Relaxed structures from a DFT study of interstitial F in a stack of amorphous HfO2 between TiN(001) electrodes

They can include metastable forms and reference structures, such as a clean host or a free molecule. Learned potentials proposed many of the starting structures, and made any amorphous part.

A periodic cell (FHf53N65O106Ti65), relaxed in r2SCAN:
290
Lattice="10.79 0 0 0 10.79 0 -0.3902 -0.1193 27.2244" pbc="T T T"
N 0.326 0.304 0.045
Ti 2.404 0.705 0.027
N 4.482 1.151 0.033
Ti 8.167 4.059 0.047
Ti 1.621 4.916 0.038
Ti 5.701 5.707 0.007
N 7.777 6.14 0.035
N 1.151 6.929 0.016
Ti 3.244 7.331 0.028
Ti 7.321 8.126 0.044
Ti 6.542 1.668 0.05
N 8.631 1.981 0.051
Ti 10.697 2.303 0.073
Ti 9.855 6.544 0.068
Ti 0.758 9.03 0.086
Ti 4.869 9.876 0.052
Ti 9.077 10.766 0.093
Ti 2.819 9.443 2.037
Ti 0.328 0.324 2.146
N 2.403 0.729 2.113
Ti 4.477 1.145 2.106
N 6.546 1.571 2.117
Ti 8.626 1.981 2.133
N 10.705 2.387 2.112
Ti 2.005 2.793 2.082
N 4.059 3.223 2.073
Ti 6.122 3.629 2.074
N 8.203 4.054 2.114
Ti 10.295 4.471 2.075
N 1.575 4.87 2.094
Ti 3.625 5.297 2.071
N 5.711 5.709 2.071
Ti 7.788 6.131 2.125
N 9.866 6.538 2.127
Ti 1.155 6.938 2.125
N 3.231 7.363 2.091
Ti 5.313 7.785 2.105
N 7.374 8.205 2.096
Ti 9.447 8.606 2.066
N 0.742 9.027 2.139
N 4.884 9.862 2.107
Ti 6.948 10.3 2.056
N 9.042 10.7 2.129
N 0.327 0.319 4.248
Ti 2.403 0.723 4.245
N 4.469 1.153 4.223
Ti 6.548 1.556 4.231
N 8.624 1.976 4.234
Ti 10.696 2.393 4.206
N 1.983 2.808 4.206
Ti 4.053 3.229 4.2
N 6.128 3.636 4.198
Ti 8.207 4.049 4.212
N 10.285 4.466 4.212
Ti 1.578 4.878 4.193
N 3.639 5.292 4.203
Ti 5.706 5.705 4.193
N 7.797 6.126 4.218
Ti 9.874 6.544 4.238
N 1.154 6.957 4.214
Ti 3.221 7.38 4.205
N 5.308 7.784 4.176
Ti 7.396 8.213 4.207
N 9.459 8.619 4.226
Ti 0.742 9.04 4.228
N 2.814 9.45 4.213
Ti 4.886 9.856 4.215
N 6.968 10.278 4.196
Ti 9.041 10.69 4.244
Ti 5.334 7.774 6.245
N 2.387 0.753 6.344
N 6.545 1.556 6.332
Ti 8.615 1.986 6.341
Ti 1.96 2.806 6.327
N 4.048 3.223 6.316
Ti 6.129 3.627 6.308
N 8.208 4.044 6.324
Ti 10.297 4.471 6.327
N 5.722 5.705 6.282
Ti 7.807 6.115 6.325
N 9.877 6.54 6.345
Ti 1.136 6.962 6.298
N 3.23 7.373 6.293
N 7.404 8.201 6.312
N 0.741 9.044 6.345
N 4.893 9.867 6.271
Ti 6.986 10.274 6.316
Ti 0.32 0.335 6.351
Ti 4.455 1.173 6.362
N 10.688 2.398 6.364
N 1.565 4.887 6.356
Ti 3.646 5.276 6.351
Ti 9.485 8.614 6.368
Ti 2.797 9.472 6.376
N 9.044 10.695 6.368
Ti 5.716 5.748 8.341
Ti 3.23 7.377 8.268
N 5.326 7.772 8.284
Ti 4.947 9.8 8.25
Ti 2.342 0.789 8.414
Ti 6.532 1.51 8.383
N 1.954 2.837 8.426
Ti 4.053 3.293 8.396
N 6.122 3.627 8.361
Ti 8.19 3.981 8.39
N 10.287 4.471 8.423
Ti 9.96 6.518 8.425
N 1.171 6.986 8.404
Ti 7.402 8.247 8.372
Ti 0.742 9.021 8.408
N 6.964 10.245 8.437
N 0.315 0.344 8.513
N 8.564 1.958 8.531
Ti -0.11 2.457 8.509
Ti 1.524 4.892 8.496
N 3.64 5.353 8.515
N 7.807 6.116 8.466
N 9.502 8.622 8.542
Ti 9.023 10.704 8.455
N 4.453 1.156 8.582
N 2.855 9.423 8.575
F 5.075 9.377 10.229
O 8.175 4.05 10.431
O 5.731 5.793 10.39
O 2.358 0.691 10.491
O 10.396 2.313 10.486
O 4.061 3.413 10.504
O 7.626 8.181 10.477
O 0.798 9.253 10.525
O 6.473 1.176 10.611
O 1.67 5.201 10.581
Hf 7.697 6.002 10.619
O 9.82 6.516 10.572
Hf 3.758 5.395 10.722
O 9.012 10.662 10.667
Hf 4.404 1.506 10.814
Hf 2.894 9.37 10.794
O 3.398 7.443 11.13
Hf 0.309 0.603 11.212
Hf 8.334 2.184 11.181
Hf 9.72 8.527 11.162
Hf 6.706 9.851 11.451
O 4.198 10.585 11.961
Hf 0.562 5.585 12.21
O 5.714 8.433 12.586
O 7.281 3.021 12.693
O 7.667 6.126 12.684
O 8.307 9.014 12.659
O 1.356 1.32 12.803
O 9.614 1.539 12.755
O 4.178 2.053 12.814
O 4.23 5.509 12.798
O 10.485 7.415 12.771
O -0.148 9.919 12.756
O 2.457 9.159 12.898
O 10.046 4.305 13.014
O 6.973 0.261 13.065
O 1.95 4.078 13.126
Hf 3.933 7.501 13.31
Hf 3.001 0.444 13.623
O 1.842 6.603 13.572
Hf 7.797 4.454 13.836
Hf 8.978 10.675 13.816
Hf 3.943 3.755 13.858
Hf 7.209 7.752 13.878
Hf 0.531 2.846 13.956
Hf 0.82 8.521 14.112
O 5.456 7.218 14.722
O 2.533 2.226 14.836
O 4.483 10.288 14.784
Hf 6.159 0.73 14.924
O 6.102 4.7 14.902
O 7.457 9.382 15.078
O 1.828 10.201 15.142
O 8.106 1.224 15.163
O 2.918 7.876 15.219
O 5.062 2.341 15.267
O 10.03 9.597 15.277
O 8.835 3.892 15.45
O 8.089 6.502 15.388
O -0.031 1.594 15.515
O 0.534 4.593 15.473
Hf 1.966 5.98 15.626
O 3.423 4.578 15.655
O 0.237 7.139 15.881
Hf 9.711 5.485 16.449
Hf 6.116 6.131 16.362
Hf 3.704 9.389 16.449
Hf 3.512 2.571 16.647
Hf 0.474 10.679 16.603
Hf 9.053 2.291 16.682
O 6.282 -0.043 16.814
Hf 8.066 9.577 17.012
O 3.212 0.639 17.095
O 4.762 7.715 17.143
O 9.363 0.406 17.384
O 7.382 2.399 17.718
O 10.192 3.646 17.735
O 7.612 5.256 17.702
O 2.068 6.34 17.709
O 1.948 9.274 17.718
O 4.993 5.132 17.816
O 7.237 7.872 17.908
O 2.359 3.544 18.047
O 10.091 9.079 17.995
O 4.937 2.443 18.078
O 0.986 1.076 18.18
O 10.01 6.374 18.315
Hf 0.754 7.72 18.506
O 4.475 9.874 18.475
Hf 5.97 0.788 18.747
Hf 6.373 3.816 18.705
O 7.623 10.424 18.907
Hf 3.26 5.208 18.951
Hf 2.656 0.088 19.079
Hf 5.352 8.084 19.057
Hf 0.669 2.874 19.163
Hf 8.268 6.518 19.414
Hf 9.557 10.393 19.61
O 9.725 1.609 19.819
O 3.772 7.026 19.942
O 6.813 2.106 20.129
O 6.344 6.635 20.118
O 0.728 10.036 20.127
O 4.419 0.995 20.231
O 4.671 4.199 20.243
O 7.585 4.54 20.249
O 8.664 8.471 20.204
O 2.039 4.368 20.422
O 1.121 7.1 20.392
O 1.948 1.629 20.453
O 10.318 3.832 20.572
O 5.954 9.367 20.592
O 3.061 9.627 20.774
Hf 8.52 2.816 20.895
O 9.324 6.247 21.209
Hf 3.435 2.832 21.489
Hf 0.419 5.383 21.496
Hf 5.736 5.355 21.679
Hf 2.776 7.627 21.76
Hf 7.659 9.063 21.83
Hf 4.712 10.43 21.829
O 9.08 10.612 21.807
Hf 1.511 -0.023 21.859
O 3.291 0.944 22.585
O 4.977 3.484 22.702
O 4.156 6.156 22.663
O 6.645 7.238 22.653
O 8.412 2.366 22.802
O 1.705 6.228 22.827
O 4.266 8.65 22.781
O 1.703 9.1 22.927
O 2.227 3.535 22.956
O 7.081 4.772 23.012
O 6.445 10.375 22.954
O 0.539 1.216 23.055
O 10.067 4.81 23.117
Hf 8.528 6.199 23.074
O 8.985 8.204 23.106
Hf 9.435 0.981 23.595
Hf 2.955 5.226 24.294
Hf 5.174 7.548 24.298
Hf 5.937 3.587 24.594
Hf 1.726 2.379 24.658
O 5.126 5.549 24.982
O 3.082 7.25 24.984
Hf 2.329 9.268 24.956
O 8.568 10.516 24.965
O 6.12 1.61 25.064
O 10.354 2.299 25.061
O 3.616 3.301 25.093
Hf 9.846 4.31 25.093
O 1.194 4.553 25.144
O 9.257 6.388 25.059
O 6.944 8.277 25.116
Hf 9.213 8.471 25.111
O 4.546 9.542 25.114
Hf 6.4 10.443 25.056
O 2.126 0.496 25.158
O 7.862 3.892 25.235
O 0.341 8.932 25.208
N 1.609 2.635 27.061
N 5.732 3.556 27.051
N 2.434 9.292 27.122
Ti 3.679 3.088 27.191
N 9.905 4.333 27.198
N 3.243 5.178 27.16
N 4.922 7.651 27.175
N 9.041 8.517 27.211
N 6.568 10.207 27.168

A periodic cell (FHf53N65O106Ti65), relaxed in r2SCAN:
290
Lattice="10.79 0 0 0 10.79 0 -0.3902 -0.1193 27.2244" pbc="T T T"
N 0.331 0.307 0.041
Ti 2.411 0.708 0.024
N 4.487 1.155 0.035
Ti 6.546 1.673 0.048
N 8.635 1.985 0.046
Ti 8.169 4.064 0.044
Ti 1.626 4.922 0.036
Ti 5.707 5.714 0.007
N 7.781 6.146 0.036
N 1.157 6.934 0.016
Ti 3.249 7.339 0.029
Ti 7.327 8.133 0.045
Ti 10.701 2.305 0.069
Ti 9.859 6.55 0.067
Ti 0.762 9.035 0.084
Ti 4.876 9.879 0.057
Ti 9.081 10.767 0.09
Ti 2.827 9.446 2.039
Ti 0.333 0.329 2.141
N 2.409 0.734 2.108
Ti 4.483 1.149 2.108
N 6.551 1.576 2.117
Ti 8.629 1.986 2.128
N 10.71 2.392 2.103
Ti 2.011 2.8 2.077
N 4.064 3.23 2.068
Ti 6.127 3.634 2.071
N 8.208 4.061 2.109
Ti 10.3 4.477 2.071
N 1.582 4.876 2.092
Ti 3.632 5.306 2.07
N 5.717 5.716 2.074
Ti 7.791 6.137 2.125
N 9.872 6.544 2.125
Ti 1.162 6.943 2.124
N 3.237 7.37 2.097
Ti 5.318 7.792 2.11
N 7.378 8.211 2.1
Ti 9.452 8.609 2.064
N 0.748 9.031 2.136
N 4.89 9.867 2.115
Ti 6.952 10.306 2.056
N 9.047 10.704 2.125
N 0.33 0.324 4.232
Ti 2.407 0.726 4.244
N 4.478 1.155 4.224
Ti 6.555 1.56 4.231
N 8.628 1.981 4.223
Ti 10.701 2.399 4.192
N 1.989 2.816 4.193
Ti 4.062 3.236 4.196
N 6.134 3.643 4.193
Ti 8.212 4.056 4.207
N 10.292 4.473 4.204
Ti 1.587 4.888 4.188
N 3.647 5.301 4.204
Ti 5.711 5.717 4.201
N 7.803 6.133 4.215
Ti 9.881 6.553 4.235
N 1.162 6.963 4.216
Ti 3.232 7.387 4.215
N 5.313 7.793 4.194
Ti 7.397 8.22 4.217
N 9.464 8.623 4.223
Ti 0.751 9.044 4.223
N 2.824 9.454 4.218
Ti 4.891 9.863 4.221
N 6.97 10.283 4.206
Ti 9.044 10.69 4.239
Ti 0.315 0.336 6.323
N 2.393 0.758 6.314
N 6.554 1.561 6.324
Ti 8.62 1.99 6.323
N 10.692 2.404 6.346
Ti 1.966 2.827 6.304
N 4.057 3.227 6.313
Ti 6.135 3.631 6.301
N 8.215 4.05 6.311
Ti 10.305 4.48 6.316
N 1.575 4.896 6.347
N 5.729 5.716 6.287
Ti 7.812 6.12 6.32
N 9.887 6.545 6.34
Ti 1.15 6.97 6.302
N 3.242 7.382 6.31
Ti 5.334 7.8 6.276
N 7.406 8.205 6.314
N 0.753 9.049 6.341
N 4.898 9.874 6.318
Ti 6.975 10.274 6.338
Ti 4.47 1.174 6.354
Ti 3.657 5.286 6.354
Ti 9.492 8.613 6.365
Ti 2.819 9.475 6.391
N 9.044 10.695 6.357
Ti 2.338 0.823 8.324
Ti 5.723 5.737 8.341
Ti 3.245 7.368 8.298
N 0.314 0.349 8.446
Ti 6.553 1.541 8.373
N 1.956 2.848 8.381
Ti 4.064 3.269 8.387
N 6.135 3.626 8.354
Ti 8.211 3.986 8.366
N 10.298 4.471 8.412
Ti 9.978 6.523 8.418
N 1.183 6.989 8.413
N 5.333 7.793 8.361
Ti 7.409 8.232 8.363
Ti 0.754 9.049 8.397
Ti 4.961 9.803 8.374
Ti 9.041 10.704 8.428
N 8.583 1.961 8.483
Ti 10.667 2.448 8.491
Ti 1.536 4.881 8.486
N 3.653 5.333 8.521
N 7.819 6.111 8.451
N 9.521 8.622 8.536
N 6.989 10.249 8.488
N 4.444 1.192 8.588
N 2.841 9.45 8.595
F 2.074 1.018 10.356
O 8.195 4.054 10.417
O 5.749 5.742 10.389
O 7.662 8.131 10.443
O 4.972 9.904 10.386
O 10.35 2.292 10.481
O 4.074 3.3 10.523
O 9.833 6.497 10.547
O 0.811 9.343 10.544
O 6.57 1.284 10.578
O 1.699 5.151 10.569
Hf 7.713 5.984 10.605
Hf 3.794 5.295 10.72
O 8.997 10.608 10.671
Hf 2.927 9.251 10.795
Hf 4.555 1.414 10.865
O 3.43 7.366 11.068
Hf 8.325 2.234 11.224
Hf 9.773 8.48 11.156
Hf 6.809 9.834 11.245
Hf 0.201 0.603 11.302
O 3.486 0.044 11.901
Hf 0.634 5.524 12.215
O 5.669 8.442 12.524
O 8.342 8.944 12.63
O 7.275 3.049 12.737
O 7.663 6.127 12.661
O 10.582 7.373 12.721
O 1.285 1.373 12.826
O 9.556 1.485 12.759
O 4.254 5.443 12.782
O -0.146 9.887 12.825
O 4.434 1.956 12.947
O 2.479 8.962 12.93
O 6.936 0.213 12.95
O 10.072 4.283 12.997
O 1.972 4.029 13.12
Hf 3.923 7.446 13.316
O 1.881 6.511 13.627
Hf 2.87 0.481 13.73
Hf 7.136 7.768 13.797
Hf 8.921 10.607 13.808
Hf 3.993 3.716 13.885
Hf 7.767 4.503 13.87
Hf 0.506 2.893 14.017
Hf 0.841 8.44 14.133
O 5.422 7.208 14.719
O 4.435 10.286 14.744
Hf 6.08 0.761 14.786
O 2.528 2.242 14.852
O 6.079 4.706 14.914
O 7.379 9.369 15.012
O 1.746 10.174 15.14
O 8.042 1.166 15.151
O 8.075 6.478 15.343
O 2.898 7.861 15.275
O 9.907 9.592 15.348
O 5.065 2.373 15.364
O 8.868 3.883 15.414
O -0.067 1.577 15.526
O 0.553 4.57 15.513
O 3.436 4.571 15.659
Hf 1.989 5.968 15.687
O 0.215 7.111 15.817
Hf 9.702 5.493 16.445
Hf 6.138 6.175 16.374
Hf 3.743 9.384 16.455
Hf 9.008 2.279 16.649
Hf 0.416 10.645 16.626
O 6.213 -0.044 16.737
Hf 3.504 2.586 16.684
Hf 8.026 9.609 16.933
O 3.263 0.634 17.093
O 4.788 7.727 17.142
O 9.331 0.423 17.422
O 7.32 2.395 17.664
O 10.145 3.617 17.737
O 7.645 5.255 17.686
O 1.959 9.282 17.715
O 5.013 5.176 17.831
O 2.063 6.38 17.752
O 7.253 7.862 17.851
O 2.327 3.596 18.041
O 10.102 9.095 17.989
O 1.009 1.083 18.146
O 4.889 2.5 18.135
O 10.04 6.396 18.305
O 4.482 9.859 18.488
Hf 0.765 7.766 18.573
Hf 5.948 0.806 18.679
Hf 6.382 3.829 18.703
O 7.565 10.397 18.862
Hf 3.274 5.226 18.971
Hf 2.663 0.083 19.066
Hf 0.657 2.868 19.142
Hf 5.386 8.085 19.063
Hf 8.297 6.511 19.409
Hf 9.512 10.383 19.585
O 9.737 1.591 19.824
O 3.795 7.038 19.957
O 6.832 2.103 20.086
O 6.374 6.627 20.11
O 0.702 10.004 20.1
O 4.434 0.982 20.217
O 7.617 4.536 20.23
O 8.649 8.473 20.195
O 4.686 4.217 20.25
O 1.948 1.622 20.433
O 2.066 4.37 20.44
O 1.134 7.097 20.434
O 10.337 3.819 20.574
O 5.948 9.331 20.622
O 3.047 9.631 20.773
Hf 8.527 2.807 20.883
O 9.347 6.244 21.204
Hf 3.43 2.837 21.489
Hf 0.439 5.364 21.515
Hf 5.734 5.369 21.684
Hf 1.491 -0.029 21.834
Hf 2.78 7.631 21.778
Hf 7.653 9.062 21.841
Hf 4.708 10.437 21.821
O 9.068 10.612 21.801
O 3.279 0.948 22.569
O 4.971 3.493 22.703
O 4.162 6.167 22.675
O 6.646 7.24 22.658
O 8.406 2.365 22.792
O 1.712 6.228 22.848
O 4.255 8.666 22.8
O 1.693 9.108 22.923
O 0.537 1.211 23.047
O 2.219 3.538 22.955
O 7.085 4.772 23.002
O 6.44 10.381 22.954
O 10.069 4.802 23.118
Hf 8.537 6.195 23.067
O 8.992 8.2 23.101
Hf 9.433 0.984 23.587
Hf 2.958 5.231 24.308
Hf 5.176 7.554 24.306
Hf 5.938 3.591 24.592
Hf 1.724 2.381 24.653
O 5.133 5.554 24.986
O 3.087 7.256 24.992
Hf 2.335 9.275 24.951
O 8.571 10.518 24.958
O 6.122 1.615 25.063
O 10.356 2.301 25.055
O 3.617 3.302 25.092
Hf 9.848 4.313 25.097
O 1.196 4.556 25.147
O 9.261 6.39 25.053
O 6.949 8.283 25.114
Hf 9.219 8.472 25.108
O 4.551 9.548 25.125
Hf 6.403 10.449 25.057
O 2.133 0.501 25.155
O 7.864 3.898 25.231
O 0.348 8.934 25.207
N 5.735 3.561 27.048
N 1.613 2.638 27.058
N 2.44 9.298 27.12
Ti 3.684 3.092 27.188
N 9.908 4.337 27.198
N 3.248 5.184 27.157
N 4.928 7.657 27.178
N 9.046 8.522 27.208
N 6.573 10.211 27.169

A periodic cell (FHf53N65O106Ti65), relaxed in r2SCAN:
290
Lattice="10.79 0 0 0 10.79 0 -0.3902 -0.1193 27.2244" pbc="T T T"
Ti 2.393 0.709 0.039
N 4.466 1.153 0.05
Ti 1.604 4.917 0.048
Ti 5.689 5.711 0.018
N 7.76 6.141 0.049
N 1.136 6.93 0.025
Ti 3.228 7.338 0.042
N 0.31 0.304 0.058
Ti 6.522 1.664 0.059
N 8.615 1.98 0.061
Ti 10.68 2.299 0.085
Ti 8.146 4.056 0.055
Ti 9.835 6.545 0.081
Ti 7.31 8.135 0.058
Ti 0.739 9.029 0.097
Ti 4.865 9.871 0.069
Ti 9.057 10.762 0.105
N 2.386 0.73 2.122
Ti 4.463 1.144 2.128
N 6.53 1.572 2.129
Ti 8.607 1.982 2.148
N 10.687 2.387 2.116
Ti 1.986 2.795 2.091
N 4.043 3.226 2.071
Ti 6.109 3.632 2.076
N 8.185 4.058 2.127
Ti 10.271 4.475 2.085
N 1.557 4.873 2.099
Ti 3.613 5.305 2.088
N 5.697 5.714 2.088
Ti 7.77 6.136 2.14
N 9.849 6.543 2.141
Ti 1.138 6.943 2.135
N 3.217 7.368 2.109
Ti 5.301 7.791 2.125
N 7.359 8.209 2.121
Ti 9.429 8.608 2.079
Ti 2.808 9.444 2.053
N 4.87 9.864 2.134
Ti 6.931 10.301 2.063
N 9.024 10.701 2.144
Ti 0.311 0.322 2.158
N 0.726 9.03 2.152
Ti 2.385 0.717 4.249
N 4.456 1.15 4.233
Ti 6.537 1.555 4.243
N 8.606 1.98 4.243
Ti 10.673 2.395 4.203
N 1.962 2.81 4.2
Ti 4.041 3.235 4.212
N 6.113 3.644 4.202
Ti 8.184 4.056 4.232
N 10.266 4.472 4.221
Ti 1.559 4.888 4.197
N 3.624 5.303 4.198
Ti 5.692 5.719 4.213
N 7.778 6.135 4.24
N 1.139 6.963 4.226
Ti 3.208 7.391 4.227
N 5.293 7.794 4.22
Ti 7.375 8.227 4.247
N 9.44 8.625 4.248
Ti 0.721 9.043 4.243
N 2.803 9.454 4.237
Ti 4.878 9.863 4.242
N 6.948 10.284 4.238
N 0.308 0.323 4.263
Ti 9.856 6.554 4.255
Ti 9.02 10.69 4.27
Ti 4.448 1.162 6.344
Ti 8.605 1.99 6.34
Ti 1.916 2.804 6.303
N 4.03 3.228 6.273
Ti 6.125 3.64 6.311
N 8.191 4.054 6.34
Ti 10.269 4.476 6.339
N 1.548 4.895 6.35
Ti 3.634 5.299 6.309
N 5.7 5.721 6.311
Ti 1.12 6.971 6.312
N 3.217 7.385 6.322
Ti 5.317 7.81 6.317
Ti 0.313 0.339 6.372
N 2.377 0.752 6.356
N 6.532 1.566 6.351
N 10.664 2.4 6.366
Ti 7.78 6.132 6.357
N 9.858 6.548 6.357
N 7.382 8.215 6.351
Ti 9.459 8.622 6.399
N 0.728 9.048 6.36
Ti 2.804 9.471 6.42
N 4.881 9.878 6.355
Ti 6.951 10.28 6.402
N 9.026 10.7 6.392
N 1.904 2.824 8.347
Ti 4.027 3.287 8.253
Ti 3.238 7.322 8.309
Ti 2.363 0.801 8.422
Ti 6.524 1.572 8.415
N 6.086 3.637 8.388
Ti 8.162 3.979 8.401
N 10.277 4.479 8.444
Ti 5.634 5.712 8.372
Ti 9.953 6.51 8.425
N 1.161 6.976 8.424
N 5.303 7.798 8.417
Ti 7.37 8.248 8.411
Ti 0.731 9.014 8.418
Ti 4.936 9.857 8.421
N 8.574 1.982 8.475
Ti 10.653 2.474 8.531
Ti 1.554 4.913 8.479
N 3.623 5.314 8.489
N 7.766 6.116 8.489
N 2.841 9.425 8.543
Ti 9.021 10.742 8.48
N 0.33 0.359 8.573
N 4.437 1.222 8.567
N 9.491 8.625 8.571
N 6.962 10.273 8.602
F 3.464 3.256 10.201
O 10.338 2.318 10.505
O 8.137 4.054 10.51
O 5.64 5.633 10.467
O 9.802 6.508 10.548
O 7.614 8.176 10.496
O 0.803 9.23 10.529
O 2.492 0.619 10.578
O 6.516 1.444 10.601
O 1.785 5.234 10.576
Hf 7.616 5.999 10.602
O 4.846 10.131 10.581
O 9.034 10.683 10.647
Hf 2.927 9.267 10.671
Hf 4.464 1.567 10.954
Hf 9.705 8.576 11.118
Hf 0.395 0.643 11.181
Hf 3.797 5.238 11.187
O 3.632 7.418 11.17
Hf 6.852 9.988 11.238
Hf 8.28 2.278 11.431
Hf 0.454 5.701 12.005
O 4.592 3.414 12.09
O 7.632 6.244 12.643
O 5.893 8.733 12.643
O 8.427 9.172 12.628
O 1.494 1.508 12.702
O 10.335 7.468 12.748
O 7.28 0.514 12.825
O 4.533 0.86 12.833
O 9.715 1.707 12.843
O 2.677 9.347 12.802
O 0.011 10.057 12.788
O 9.986 4.402 12.943
O 7.17 3.306 12.969
O 1.848 6.827 13.073
O 1.743 4.358 13.177
O 4.263 5.741 13.167
Hf 4.169 7.819 13.331
Hf 2.834 0.428 13.831
Hf 9.143 0.024 13.911
Hf 8.169 4.73 13.887
Hf 7.457 7.865 13.865
Hf 0.527 2.846 13.97
Hf 5.084 3.865 13.964
Hf 0.865 8.434 14.034
Hf 6.112 0.504 14.586
Hf 2.191 5.625 14.767
O 5.735 7.37 14.779
O 4.44 10.024 14.794
O 2.304 2.03 14.958
O 7.504 9.599 14.968
O 7.944 1.337 15.113
O 5.069 2.165 15.1
O 6.444 4.786 15.09
O 3.003 7.685 15.074
O 10.043 9.405 15.238
O 1.821 9.997 15.225
O 10.569 1.315 15.314
O 8.356 6.54 15.298
O 9.151 3.92 15.419
O 3.686 4.387 15.418
O 0.484 6.826 15.415
O 0.852 4.323 15.562
Hf 10.134 5.421 16.442
Hf 3.483 2.574 16.532
Hf 6.256 6.317 16.493
Hf 3.651 9.245 16.474
Hf 8.988 2.261 16.599
Hf 0.381 10.506 16.635
O 6.236 -0.037 16.717
Hf 7.933 9.628 16.994
O 3.334 0.593 17.078
O 4.72 7.66 17.185
O 9.297 0.376 17.331
O 7.402 2.446 17.698
O 10.243 3.597 17.706
O 5.008 5.205 17.79
O 7.622 5.271 17.756
O 7.194 7.845 17.805
O 1.933 9.241 17.76
O 1.938 6.367 17.9
O 4.952 2.512 17.95
O 2.391 3.502 17.993
O 10.11 9.088 17.977
O 0.998 1.033 18.078
O 10.047 6.449 18.263
O 4.481 9.813 18.474
Hf 5.901 0.82 18.613
Hf 6.352 3.851 18.687
Hf 0.78 7.761 18.724
Hf 3.221 5.204 18.856
O 7.541 10.41 18.875
Hf 2.678 0.085 19.018
Hf 0.675 2.829 19.127
Hf 5.296 8.039 19.122
Hf 8.311 6.455 19.408
Hf 9.503 10.355 19.586
O 9.731 1.559 19.759
O 3.769 6.994 20.011
O 4.399 0.982 20.148
O 6.781 2.078 20.061
O 6.384 6.614 20.108
O 0.669 9.935 20.113
O 4.671 4.196 20.22
O 8.636 8.441 20.174
O 7.591 4.506 20.258
O 1.924 1.577 20.408
O 2.04 4.322 20.385
O 10.321 3.774 20.556
O 1.098 7.078 20.574
O 5.936 9.3 20.619
Hf 8.498 2.756 20.834
O 3.041 9.612 20.755
O 9.353 6.194 21.201
Hf 3.412 2.834 21.456
Hf 0.448 5.287 21.544
Hf 5.71 5.344 21.666
Hf 1.492 -0.059 21.814
Hf 2.764 7.594 21.825
Hf 7.638 9.036 21.83
Hf 4.698 10.425 21.794
O 9.047 10.598 21.775
O 3.279 0.939 22.535
O 4.942 3.482 22.687
O 4.163 6.155 22.705
O 6.641 7.231 22.654
O 8.395 2.349 22.752
O 4.257 8.668 22.797
O 2.182 3.522 22.928
O 1.709 6.18 22.894
O 1.697 9.099 22.939
O 6.426 10.364 22.945
O 0.528 1.175 23.038
O 7.046 4.771 23.02
O 10.048 4.766 23.131
Hf 8.524 6.173 23.056
O 8.983 8.181 23.096
Hf 9.418 0.976 23.571
Hf 2.944 5.227 24.341
Hf 5.169 7.545 24.301
Hf 1.698 2.373 24.634
Hf 5.917 3.589 24.586
O 8.556 10.509 24.945
O 10.336 2.287 25.046
O 5.12 5.547 25.009
O 3.078 7.256 25.002
Hf 2.321 9.277 24.966
O 6.102 1.611 25.065
O 3.593 3.291 25.086
Hf 9.823 4.301 25.11
O 9.242 6.378 25.052
O 6.935 8.277 25.12
Hf 9.201 8.461 25.106
O 4.536 9.542 25.134
Hf 6.386 10.444 25.052
O 2.12 0.503 25.165
O 7.842 3.881 25.238
O 1.175 4.531 25.157
O 0.33 8.93 25.218
N 1.59 2.633 27.076
N 5.713 3.555 27.059
N 2.42 9.296 27.134
Ti 3.663 3.085 27.191
N 9.886 4.331 27.212
N 3.225 5.18 27.164
N 4.909 7.655 27.198
N 9.026 8.516 27.213
N 6.555 10.207 27.173
